Crystal record: LiAgSc2Se4 (I-4)

This crystal was modelled from LiAgGa2Se4 (I-4; itself a constructed crystal) by replacing Ga by Sc.

Our DFT code relaxed the cell in HSE06, with our DFT code's soft PAW datasets, plane waves to 420 eV, Gaussian smearing of 0.02 eV, and energies, forces and stresses corrected to twice the k-points along each axis by r2SCAN's change. A copy was also relaxed with r2SCAN (our DFT code), the machine-learned potential MACE-MPA-0 and r2SCAN+D3(BJ) (our DFT code).

Computing times, on virtual CPUs of a shared AMD EPYC server
Method | k-points | One run
HSE06 (our DFT code) | 3×3×3 | 86 s on 1 CPU
r2SCAN (our DFT code) | 6×6×6 | 81 s on 1 CPU
r2SCAN+D3(BJ) (our DFT code) | 6×6×6 | 43 s on 1 CPU
TASK (GPAW) | 6×6×6 | not given
HISS (our DFT code) | 3×3×3 | 88 s on 1 CPU
MACE-MPA-0 | n/a | under 1 s on 1 CPU
One run is the wall time to compute the 8-atom cell from scratch, at fixed geometry with those k-points, plus any analysis of its bands, orbitals and charges, which differs between methods. Semilocal runs correct the energies, forces and stresses of HSE06 (our DFT code) and HISS (our DFT code) for a coarse k-mesh, and a single run's time leaves them out.

The HSE06 k-mesh is coarse, which can put its gap about 0.05 eV off.

data_LiAgSc2Se4
_symmetry_space_group_name_H-M 'I-4'
_symmetry_Int_Tables_number 82
_cell_length_a 6.029
_cell_length_b 6.029
_cell_length_c 11.958
_cell_angle_alpha 90
_cell_angle_beta 90
_cell_angle_gamma 90
loop_
_atom_site_label
_atom_site_fract_x
_atom_site_fract_y
_atom_site_fract_z
Li1 0 0 0
Sc1 0 0 0.5
Sc2 0 0.5 0.25
Se1 0.2398 0.2577 0.3788
Ag1 0.5 0 0.25

Li has 4 Se at 2.59 Å; Sc has 4 Se at 2.57 Å; Ag has 4 Se at 2.69 Å.

Property | HSE06 | r2SCAN | MACE-MPA-0 | r2SCAN+D3(BJ)
Band gap (eV) | 2.82 | 2.14 | n/a | 2.11
Formation energy (eV/atom) | −1.397 | −1.401 | −1.202 | −1.383
Volume per atom (Å³) | 27.17 | 26.99 | 27.81 | 26.41
Bulk modulus (GPa) | 38 | 40 | 33 | n/a
Harmonic-mean electron mass (m_e) | n/a | 1.118 | n/a | 1.081
Harmonic-mean hole mass (m_e) | n/a | n/a | n/a | 1.79

In HSE06 the gap is indirect. TASK in the program GPAW disagrees on the harmonic-mean electron mass, giving 1.400 m_e.

At 0 K, PBEsol in our DFT code finds no imaginary vibration at the zone centre.